Relaxed structures: Ia-3 Gd2O3(110) on F-43m BN(110)

1 cell of Gd2O3(110) on 8 of BN(110), with [1-11] along [1-1-2]; the film is strained by −4.7% and −4.7% in the plane and +4.2% along its normal. The learned potential PET-MAD placed the film on the substrate, for up to three pairs of terminations. DFT then relaxed up to 6 Å on each side of the interface, with the rest of the substrate held and the rest of the film rigid, and the same atoms of each slab alone.

The interface (88 B, 40 Gd, 88 N and 60 O atoms), relaxed in r2SCAN+rVV10:
276
Lattice="5.1061 7.2211 0 -5.1061 7.2211 0 0 0 46.08" pbc="T T F"
N -1.277 2.765 6.821
N 1.276 2.765 6.821
N -3.83 6.375 6.821
N -1.277 6.375 6.821
N 1.276 6.375 6.821
N 3.829 6.375 6.821
N -1.277 9.986 6.821
N 1.276 9.986 6.821
B 0 3.421 7.04
B -2.554 7.031 7.04
B -0.001 7.031 7.04
B 2.553 7.031 7.04
B -2.554 10.642 7.04
B -0.001 10.642 7.04
B 2.553 10.642 7.04
B -0.001 14.253 7.04
B -1.277 5.412 8.044
B 1.276 5.412 8.044
B -3.83 9.022 8.044
B -1.277 9.022 8.044
B 1.276 9.022 8.044
B 3.829 9.022 8.044
B -1.277 12.633 8.044
B 1.276 12.633 8.044
N 0 0.923 8.062
N -2.553 4.534 8.062
N 0 4.534 8.062
N 2.553 4.534 8.062
N -2.553 8.144 8.062
N 0 8.144 8.062
N 2.553 8.144 8.062
N 0 11.755 8.062
N -1.277 2.706 9.369
N 1.276 2.706 9.369
B 0 3.607 9.385
N -3.83 6.317 9.369
N -1.277 6.317 9.369
N 1.276 6.317 9.369
N 3.829 6.317 9.369
B -2.553 7.217 9.385
B 0 7.217 9.385
B 2.553 7.217 9.385
N -1.277 9.928 9.369
N 1.276 9.928 9.369
B -2.553 10.828 9.385
B 0 10.828 9.385
B 2.553 10.828 9.385
B 0 14.439 9.385
N 0 0.903 10.637
B -1.277 1.805 10.637
B 1.277 1.805 10.637
N -2.553 4.513 10.637
N 0 4.513 10.637
N 2.553 4.513 10.637
B -3.83 5.416 10.637
B -1.277 5.416 10.637
B 1.276 5.416 10.637
B 3.83 5.416 10.637
N -2.553 8.124 10.637
N 0 8.124 10.637
N 2.553 8.124 10.637
B -1.276 9.026 10.637
B 1.276 9.026 10.637
N 0 11.734 10.637
B 0 0 11.914
N -1.276 2.708 11.914
N 1.276 2.708 11.914
B -2.553 3.611 11.914
B 0 3.611 11.914
B 2.553 3.611 11.914
N -3.83 6.319 11.914
N -1.276 6.319 11.914
N 1.276 6.319 11.914
N 3.83 6.319 11.914
B -2.553 7.221 11.914
B 0 7.221 11.914
B 2.553 7.221 11.914
N -1.276 9.929 11.914
N 1.276 9.929 11.914
B 0 10.832 11.914
N 0 0.903 13.19
B -1.277 1.805 13.19
B 1.277 1.805 13.19
N -2.553 4.513 13.19
N 0 4.513 13.19
N 2.553 4.513 13.19
B -3.83 5.416 13.19
B -1.277 5.416 13.19
B 1.276 5.416 13.19
B 3.83 5.416 13.19
N -2.553 8.124 13.19
N 0 8.124 13.19
N 2.553 8.124 13.19
B -1.276 9.026 13.19
B 1.276 9.026 13.19
N 0 11.734 13.19
B 0 0 14.467
N -1.276 2.708 14.467
N 1.276 2.708 14.467
B -2.553 3.611 14.467
B 0 3.611 14.467
B 2.553 3.611 14.467
N -3.83 6.319 14.467
N -1.276 6.319 14.467
N 1.276 6.319 14.467
N 3.83 6.319 14.467
B -2.553 7.221 14.467
B 0 7.221 14.467
B 2.553 7.221 14.467
N -1.276 9.929 14.467
N 1.276 9.929 14.467
B 0 10.832 14.467
N 0 0.903 15.743
B -1.277 1.805 15.743
B 1.276 1.805 15.743
N -2.553 4.513 15.743
N 0 4.513 15.743
N 2.553 4.513 15.743
B -3.83 5.416 15.743
B -1.277 5.416 15.743
B 1.276 5.416 15.743
B 3.83 5.416 15.743
N -2.553 8.124 15.743
N 0 8.124 15.743
N 2.553 8.124 15.743
B -1.276 9.026 15.743
B 1.276 9.026 15.743
N 0 11.734 15.743
N -1.28 2.703 17.021
N 1.278 2.704 17.003
B -2.549 3.605 17.043
B -0.004 3.594 16.989
N -3.827 6.311 17.001
N -1.274 6.311 17.005
N 1.276 6.315 17.017
N 3.825 6.315 17.021
B -2.545 7.206 16.979
B 0.005 7.209 16.991
B 5.093 7.207 16.991
N -1.276 9.935 17.024
N 1.279 9.925 17.012
B 0.002 10.82 16.991
B 2.553 3.623 17.05
B 2.554 7.223 17.053
N -0.007 0.913 18.284
N -2.549 4.516 18.343
N -0.005 4.513 18.303
B -3.805 5.382 18.289
B -1.294 5.376 18.32
B 1.286 5.402 18.329
N -0.002 8.148 18.303
N -2.54 8.153 18.292
B -3.828 9.018 18.286
B -1.276 9.047 18.339
B 1.302 9.018 18.32
N -0.001 11.751 18.311
N 2.549 4.531 18.364
B 3.809 5.421 18.36
N 2.555 8.135 18.368
B 3.813 9.014 18.353
B -0.015 3.391 19.285
B -0.021 7.04 19.289
B -2.522 7.056 19.275
B -0.023 10.636 19.294
B -0.022 14.288 19.309
N 1.256 2.691 19.494
N 1.22 6.339 19.534
N -3.808 6.408 19.485
N -1.283 6.372 19.537
N 1.254 9.967 19.528
N -1.231 2.723 19.607
N 3.881 6.337 19.602
N -1.258 9.963 19.622
B 2.515 3.563 19.717
B 2.546 7.141 19.74
B 2.585 10.748 19.748
O -2.583 4.075 21.124
O 2.236 4.125 21.097
O 2.366 7.672 21.128
Gd 0.823 12.79 21.568
Gd 0.741 9.289 21.654
Gd 0.983 2.201 21.765
Gd 0.932 5.891 21.845
O 0.068 0.318 21.868
O -0.478 7.593 22.016
O -0.134 11.114 22.416
Gd 3.497 7.788 23.246
O -0.382 2.527 23.47
Gd -2.053 3.973 23.478
O -3.236 5.909 23.512
O -2.746 9.204 23.468
O 2.32 5.947 23.641
O -0.361 5.38 23.739
O 1.871 9.246 23.684
Gd -1.833 11.184 23.689
Gd -1.564 7.351 23.892
Gd 0.852 1.982 25.317
O 4.46 7.418 25.329
O -0.356 11.205 25.336
O -0.085 7.715 25.53
Gd 0.944 5.755 25.576
Gd 0.973 12.996 25.607
O 2.008 3.812 25.676
O -2.558 4.1 25.758
Gd 1.047 9.559 25.849
O -2.865 7.588 25.935
Gd -1.588 11.388 27.301
O 0.037 2.274 27.441
O -0.445 5.572 27.411
O 2.281 6.072 27.461
Gd -1.316 7.579 27.569
Gd 3.892 7.576 27.573
O 2.283 9.078 27.682
O -0.434 9.581 27.728
O 0.052 12.882 27.707
Gd -1.599 3.771 27.846
O -2.826 7.608 29.222
O 2.514 3.831 29.323
Gd 1.017 5.586 29.271
Gd 0.966 2.167 29.547
Gd 0.965 9.388 29.545
O 2.003 11.339 29.469
O -0.072 7.435 29.622
Gd -4.192 5.969 29.82
O 4.523 7.721 29.77
O -0.35 3.946 29.869
Gd -1.575 7.782 31.245
O 1.877 5.894 31.384
O 2.364 9.196 31.364
O -0.351 9.697 31.408
Gd -1.86 3.977 31.522
Gd -1.958 11.199 31.519
O -0.35 12.703 31.631
O -2.733 5.983 31.681
O -3.211 9.278 31.653
Gd 3.519 7.389 31.791
O -0.341 4.001 33.168
Gd 0.907 9.2 33.223
O -0.581 7.435 33.27
O -0.077 0.509 33.412
Gd 0.966 5.777 33.493
Gd 0.965 13 33.493
O 2.004 11.047 33.575
O 2.511 4.12 33.716
Gd 1.024 2.355 33.762
O 2.271 7.553 33.817
Gd -1.562 4.178 35.153
O -0.452 12.797 35.244
O -2.809 6.096 35.285
O 0.021 9.511 35.267
Gd -1.21 7.582 35.413
Gd 3.802 7.603 35.42
O -2.809 9.086 35.545
O -0.413 2.379 35.584
O 0.072 5.675 35.595
Gd -1.603 10.991 35.668
O -2.628 3.839 37.092
O 2.26 7.639 37.059
Gd 1.007 12.832 37.054
O 2.018 4.119 37.333
O -0.097 0.215 37.403
Gd 0.948 9.399 37.363
Gd 0.962 2.145 37.455
O -0.614 7.732 37.591
O -0.346 11.181 37.659
Gd 0.908 5.966 37.751
O -0.477 2.495 39.006
Gd 3.432 7.873 38.951
O -3.222 5.914 39.072
Gd -1.858 11.224 39.139
Gd -1.992 3.974 39.197
O -2.639 9.248 39.238
O -0.451 5.556 39.4
O 2.571 5.964 39.442
Gd -1.702 7.312 39.417
O 1.828 9.367 39.376

The strained slab of Ia-3 Gd2O3(110) alone (40 Gd and 60 O atoms), relaxed in r2SCAN+rVV10:
100
Lattice="5.1061 7.2211 0 -5.1061 7.2211 0 0 0 32" pbc="T T F"
O 2.304 7.64 6.884
O -2.472 3.859 6.954
Gd -3.904 5.548 7.002
O 1.927 4.133 7.052
O -4.932 7.463 7.061
Gd 1.053 9.377 7.221
Gd 1.181 2.166 7.311
O -0.535 7.79 7.438
Gd 0.996 6.025 7.471
O -0.163 11.289 7.562
Gd 3.66 7.747 8.646
O -0.218 2.444 8.944
O -3.14 5.907 9.001
O -2.651 9.224 9.018
Gd -1.839 3.962 9.102
Gd -1.757 11.249 9.078
O 2.423 6.015 9.239
O 1.977 9.265 9.231
O -0.255 5.484 9.302
Gd -1.458 7.404 9.426
O -0.249 11.224 10.781
Gd 0.975 2 10.853
O 4.581 7.439 10.851
Gd -4.052 5.794 11.115
Gd 1.088 5.806 11.119
O 0.014 7.753 11.06
O 2.121 3.845 11.172
O -2.464 4.133 11.319
O -2.753 7.597 11.444
Gd 1.143 9.59 11.374
Gd -1.481 11.41 12.819
O -0.337 5.594 12.929
O 0.145 2.297 12.959
O 2.388 6.095 12.979
Gd -1.208 7.601 13.087
Gd 3.999 7.598 13.091
O 2.391 9.1 13.201
O -0.326 9.603 13.247
O 0.16 12.904 13.226
Gd -1.492 3.793 13.364
O -2.719 7.63 14.74
O 2.622 3.853 14.841
Gd 1.125 5.608 14.789
O 2.11 11.362 14.987
Gd 1.073 2.189 15.065
O 0.036 7.457 15.14
Gd 1.072 9.41 15.063
Gd -4.084 5.991 15.338
O 4.631 7.744 15.289
O -0.243 3.968 15.387
Gd -1.468 7.804 16.764
O 1.984 5.916 16.902
O 2.472 9.218 16.882
O -0.244 9.719 16.926
Gd -1.752 3.999 17.041
Gd -1.85 11.222 17.037
O -0.243 12.725 17.149
O -2.625 6.006 17.199
O -3.103 9.3 17.171
Gd 3.626 7.411 17.309
O -0.234 4.023 18.686
Gd 1.014 9.223 18.741
O -0.474 7.457 18.788
O 0.03 0.531 18.93
Gd -4.034 5.801 19.012
Gd 1.074 5.8 19.011
O 2.112 11.069 19.093
O 2.618 4.142 19.234
Gd 1.132 2.377 19.28
O 2.378 7.575 19.335
Gd -1.455 4.2 20.671
O -2.701 6.118 20.803
O 0.129 9.533 20.785
O -0.344 12.819 20.762
Gd -1.103 7.605 20.931
Gd 3.91 7.625 20.938
O -0.306 2.402 21.102
O 0.179 5.698 21.114
O -2.702 9.108 21.063
Gd -1.496 11.013 21.186
O -2.521 3.861 22.611
O 2.367 7.661 22.578
Gd 1.115 12.854 22.572
O 0.011 0.237 22.921
O 2.125 4.142 22.851
Gd 1.055 9.421 22.881
Gd 1.07 2.167 22.973
O -0.506 7.754 23.109
O -0.238 11.203 23.177
Gd 1.015 5.988 23.269
O -0.37 2.517 24.524
Gd 3.54 7.895 24.47
O -3.115 5.936 24.59
Gd -1.885 3.997 24.715
Gd -1.751 11.246 24.657
O -2.531 9.27 24.756
O -0.343 5.579 24.918
Gd -1.594 7.334 24.935
O 1.935 9.389 24.895
O 2.679 5.986 24.96

The interface (88 B, 40 Gd, 88 N and 60 O atoms), relaxed in r2SCAN+rVV10:
276
Lattice="5.1061 7.2211 0 -5.1061 7.2211 0 0 0 46.08" pbc="T T F"
N -1.277 2.765 6.754
N 1.276 2.765 6.754
N -3.83 6.375 6.754
N -1.277 6.375 6.754
N 1.276 6.375 6.754
N 3.829 6.375 6.754
N -1.277 9.986 6.754
N 1.276 9.986 6.754
B 0 3.421 6.974
B -2.554 7.031 6.974
B -0.001 7.031 6.974
B 2.553 7.031 6.974
B -2.554 10.642 6.974
B -0.001 10.642 6.974
B 2.553 10.642 6.974
B -0.001 14.253 6.974
N 0 0.923 7.995
N -2.553 4.534 7.995
N 0 4.534 7.995
N 2.553 4.534 7.995
B -1.277 5.412 7.977
B 1.276 5.412 7.977
N -2.553 8.144 7.995
N 0 8.144 7.995
N 2.553 8.144 7.995
B -3.83 9.022 7.977
B -1.277 9.022 7.977
B 1.276 9.022 7.977
B 3.829 9.022 7.977
N 0 11.755 7.995
B -1.277 12.633 7.977
B 1.276 12.633 7.977
N -1.277 2.706 9.302
N 1.276 2.706 9.302
B 0 3.607 9.318
N -3.83 6.317 9.302
N -1.277 6.317 9.302
N 1.276 6.317 9.302
N 3.829 6.317 9.302
B -2.553 7.217 9.318
B 0 7.217 9.318
B 2.553 7.217 9.318
N -1.277 9.928 9.302
N 1.276 9.928 9.302
B -2.553 10.828 9.318
B 0 10.828 9.318
B 2.553 10.828 9.318
B 0 14.439 9.318
N 0 0.903 10.571
B -1.277 1.805 10.571
B 1.277 1.805 10.571
N -2.553 4.513 10.571
N 0 4.513 10.571
N 2.553 4.513 10.571
B -3.83 5.416 10.571
B -1.277 5.416 10.571
B 1.276 5.416 10.571
B 3.83 5.416 10.571
N -2.553 8.124 10.571
N 0 8.124 10.571
N 2.553 8.124 10.571
B -1.276 9.026 10.571
B 1.276 9.026 10.571
N 0 11.734 10.571
B 0 0 11.847
N -1.276 2.708 11.847
N 1.276 2.708 11.847
B -2.553 3.611 11.847
B 0 3.611 11.847
B 2.553 3.611 11.847
N -3.83 6.319 11.847
N -1.276 6.319 11.847
N 1.276 6.319 11.847
N 3.83 6.319 11.847
B -2.553 7.221 11.847
B 0 7.221 11.847
B 2.553 7.221 11.847
N -1.276 9.929 11.847
N 1.276 9.929 11.847
B 0 10.832 11.847
N 0 0.903 13.124
B -1.277 1.805 13.124
B 1.277 1.805 13.124
N -2.553 4.513 13.124
N 0 4.513 13.124
N 2.553 4.513 13.124
B -3.83 5.416 13.124
B -1.277 5.416 13.124
B 1.276 5.416 13.124
B 3.83 5.416 13.124
N -2.553 8.124 13.124
N 0 8.124 13.124
N 2.553 8.124 13.124
B -1.276 9.026 13.124
B 1.276 9.026 13.124
N 0 11.734 13.124
B 0 0 14.4
N -1.276 2.708 14.4
N 1.276 2.708 14.4
B -2.553 3.611 14.4
B 0 3.611 14.4
B 2.553 3.611 14.4
N -3.83 6.319 14.4
N -1.276 6.319 14.4
N 1.276 6.319 14.4
N 3.83 6.319 14.4
B -2.553 7.221 14.4
B 0 7.221 14.4
B 2.553 7.221 14.4
N -1.276 9.929 14.4
N 1.276 9.929 14.4
B 0 10.832 14.4
N 0 0.903 15.677
B -1.277 1.805 15.677
B 1.276 1.805 15.677
N -2.553 4.513 15.677
N 0 4.513 15.677
N 2.553 4.513 15.677
B -3.83 5.416 15.677
B -1.277 5.416 15.677
B 1.276 5.416 15.677
B 3.83 5.416 15.677
N -2.553 8.124 15.677
N 0 8.124 15.677
N 2.553 8.124 15.677
B -1.276 9.026 15.677
B 1.276 9.026 15.677
N 0 11.734 15.677
N -1.276 2.705 16.947
N 1.28 2.7 16.934
B 0.002 3.604 16.92
N -3.836 6.312 16.942
N 1.28 6.321 16.946
N 3.829 6.313 16.943
B 2.552 7.212 16.922
N -1.276 9.916 16.947
B -2.537 10.808 16.913
B 2.546 10.829 16.934
B 0.003 14.419 16.911
N -1.273 6.327 16.958
B -2.548 7.217 16.982
B -0.005 7.234 16.986
N 1.277 9.924 16.958
B -0.008 10.822 16.983
N 0.004 0.918 18.238
N -2.551 4.538 18.243
N 0 4.547 18.221
N 2.558 4.526 18.217
B 1.282 5.417 18.232
N 2.557 8.141 18.243
B -3.802 8.987 18.221
B 3.83 9.011 18.244
B -1.259 12.596 18.249
B 1.256 12.613 18.247
B -1.269 5.462 18.29
N -2.557 8.113 18.28
N 0.002 8.144 18.302
B -1.293 8.993 18.296
B 1.254 9.027 18.277
N -0.01 11.731 18.28
B -0.027 3.477 19.222
B 2.576 7.027 19.227
B -2.533 10.646 19.213
B -0.008 14.247 19.221
B 2.559 10.678 19.254
N 1.255 2.798 19.425
N -3.864 6.329 19.446
N -1.268 2.766 19.496
N -1.236 6.295 19.529
N 1.329 6.328 19.464
N 3.833 6.37 19.489
N -1.341 9.944 19.493
N 1.311 9.971 19.502
B 0.002 7.167 19.62
B -2.513 7.075 19.672
B -0.066 10.727 19.662
O -2.64 7.594 21.072
O 0.183 7.775 21.051
O -0.127 11.201 21.092
Gd 0.992 2.019 21.572
Gd 1.102 5.785 21.742
Gd 0.902 13.054 21.674
Gd 1.524 9.619 21.824
O 0.193 3.935 21.994
O 4.763 7.681 22.001
O -2.68 4.386 22.086
Gd -1.303 7.81 22.971
O 2.597 5.731 23.306
O -2.769 9.493 23.352
O 2.89 9.264 23.598
O 0.129 9.37 23.642
Gd -1.213 11.174 23.569
Gd -1.266 4.073 23.678
O -0.136 6.095 23.652
O 0.288 12.781 23.922
Gd 3.943 7.386 23.999
Gd 1.319 5.579 25.319
O -2.096 7.451 25.38
O 0.131 3.681 25.504
O -2.644 4.138 25.506
Gd 1.545 9.381 25.541
Gd -3.355 9.362 25.572
O -2.065 11.287 25.648
O 0.116 0.681 25.765
O 2.45 7.394 25.788
Gd -3.764 5.976 25.883
O 0.085 9.355 27.25
Gd -1.177 4.156 27.298
O 0.319 5.911 27.35
O -0.192 12.845 27.496
Gd -1.229 7.575 27.574
Gd 3.876 7.575 27.573
O 2.84 9.528 27.649
O -2.778 9.241 27.798
Gd -1.28 10.994 27.847
O -2.545 5.796 27.896
Gd 1.336 9.181 29.273
O 0.17 0.546 29.391
O -0.318 3.848 29.411
O 2.56 7.266 29.435
Gd -4.054 5.765 29.55
Gd 0.953 5.763 29.546
O 2.561 4.26 29.659
O -0.299 7.685 29.68
O 0.179 10.98 29.708
Gd 1.324 2.353 29.818
O -2.536 5.741 31.195
Gd 3.818 7.763 31.25
O 2.33 9.528 31.297
O -2.272 9.233 31.439
Gd -1.228 3.964 31.52
Gd -1.23 11.184 31.521
O -0.19 13.137 31.603
O 0.316 5.622 31.744
O 0.076 2.188 31.845
Gd -1.17 7.387 31.79
Gd -3.783 5.575 33.222
O 2.467 4.17 33.332
O 2.949 7.467 33.362
O 0.086 10.891 33.382
Gd -3.51 9.384 33.49
Gd 1.697 9.387 33.494
O -2.143 4.081 33.629
O -2.628 7.382 33.65
O 0.089 7.885 33.604
Gd 1.312 5.971 33.767
O 0.065 2.137 35.083
Gd -1.179 11.393 35.157
O 0.303 13.147 35.189
O -0.207 5.633 35.366
Gd -1.215 7.595 35.414
Gd 3.861 7.575 35.413
O -2.264 9.542 35.474
Gd -1.29 3.767 35.669
O 2.33 9.236 35.681
O 2.541 5.809 35.757
Gd 1.358 1.964 37.081
O -2.555 7.275 37.195
O 0.166 7.811 37.234
O -0.28 11.081 37.224
Gd 1.027 5.806 37.431
Gd 0.981 12.986 37.376
O -0.306 0.464 37.47
O 0.173 3.769 37.491
O -2.532 4.242 37.512
Gd 1.365 9.555 37.799
O 2.608 5.8 38.92
Gd -1.262 7.845 38.973
O -2.749 9.57 38.983
Gd -1.16 3.971 39.131
Gd -1.218 11.166 39.2
O 3.02 9.253 39.349
O -0.427 5.92 39.369
Gd 3.956 7.305 39.406
O 0.032 9.453 39.542
O 0.289 12.899 39.488

The strained slab of Ia-3 Gd2O3(110) alone (40 Gd and 60 O atoms), relaxed in r2SCAN+rVV10:
100
Lattice="5.1061 7.2211 0 -5.1061 7.2211 0 0 0 32" pbc="T T F"
Gd 1.221 1.931 6.881
O -2.659 7.352 6.916
O 0.311 7.758 6.881
O -0.43 11.146 6.96
O 0.244 3.867 7.099
Gd 0.869 13.006 7.111
Gd 1.101 5.822 7.196
O -0.336 0.556 7.263
O -2.687 4.319 7.342
Gd 1.224 9.664 7.397
Gd -1.318 7.744 8.611
O 2.574 5.799 8.75
O -2.867 9.53 8.788
Gd -1.226 3.95 8.917
O -0.136 5.927 9.026
O 2.771 9.246 8.979
Gd -1.262 11.203 9.03
O 0.049 9.421 9.311
O 0.317 12.869 9.259
Gd 3.938 7.447 9.351
O -2.6 4.178 10.832
Gd 1.296 5.591 10.757
O -2.101 7.457 10.836
O 0.091 3.672 10.884
Gd -3.394 9.391 11.018
Gd 1.584 9.412 11.002
O 0.102 0.677 11.155
O 2.473 7.403 11.185
O -2.152 11.337 11.156
Gd -3.767 5.975 11.281
Gd -1.18 4.167 12.716
O 0.083 9.366 12.667
O 0.316 5.922 12.767
O -0.195 12.856 12.913
Gd -1.232 7.586 12.992
Gd 3.873 7.586 12.99
O 2.837 9.539 13.066
O -2.78 9.253 13.215
O -2.548 5.808 13.314
Gd -1.283 11.006 13.264
Gd 1.333 9.192 14.69
O 0.167 0.557 14.808
O -0.321 3.86 14.829
O 2.557 7.277 14.852
Gd -4.057 5.776 14.967
Gd 0.95 5.775 14.963
O 2.558 4.271 15.076
O -0.302 7.697 15.097
O 0.176 10.991 15.126
Gd 1.321 2.364 15.235
O -2.539 5.752 16.613
Gd 3.815 7.774 16.667
O 2.327 9.539 16.714
Gd -1.231 3.976 16.937
O -2.275 9.244 16.856
Gd -1.233 11.196 16.938
O -0.193 13.149 17.02
O 0.313 5.633 17.161
Gd -1.173 7.398 17.207
O 0.073 2.2 17.262
Gd -3.786 5.586 18.639
O 2.464 4.182 18.749
O 2.946 7.479 18.779
O 0.083 10.902 18.8
Gd -3.513 9.396 18.907
Gd 1.694 9.398 18.911
O -2.146 4.093 19.046
O 0.086 7.897 19.021
O -2.631 7.394 19.067
Gd 1.309 5.982 19.184
O 0.062 2.149 20.5
Gd -1.182 11.404 20.574
O 0.3 13.158 20.606
O -0.21 5.644 20.783
Gd -1.217 7.606 20.831
Gd 3.858 7.586 20.831
O -2.267 9.553 20.891
Gd -1.293 3.779 21.086
O 2.327 9.248 21.098
O 2.538 5.821 21.174
Gd 1.356 1.975 22.499
O -2.558 7.286 22.612
O -0.283 11.092 22.641
O 0.163 7.822 22.651
Gd 1.024 5.817 22.848
Gd 0.978 12.998 22.793
O -0.309 0.475 22.887
O 0.17 3.78 22.908
O -2.535 4.254 22.929
Gd 1.362 9.566 23.216
O 2.605 5.812 24.337
Gd -1.265 7.856 24.39
O -2.752 9.582 24.4
Gd -1.163 3.983 24.548
Gd -1.221 11.177 24.617
O -0.43 5.931 24.786
Gd 3.953 7.316 24.823
O 3.017 9.264 24.766
O 0.286 12.91 24.905
O 0.029 9.465 24.959
